Relaxed surfaces of Ra2AuO4 (I4/mmm)

Miller indices refer to the conventional cell with roughly a = 4.3 Å, c = 13.4 Å. A slab's termination, or an adsorbate's site, needn't be the most stable one. Unless it was free, the lattice is the bulk crystal's, which may come from another functional.

A (001) slab (2 Au, 8 O and 4 Ra atoms), relaxed in r2SCAN:
14
Lattice="4.2496 0 0 0 4.2496 0 0 0 26.7437" pbc="T T F"
O 0 0 7.981
Ra 2.125 2.125 8.096
Au 0 0 10.012
O 2.125 0 9.978
O 0 2.125 9.978
Ra 2.125 2.125 11.929
O 0 0 12.071
O 2.125 2.125 14.673
Ra 0 0 14.814
Au 2.125 2.125 16.732
O 2.125 0 16.766
O 0 2.125 16.766
Ra 0 0 18.648
O 2.125 2.125 18.763
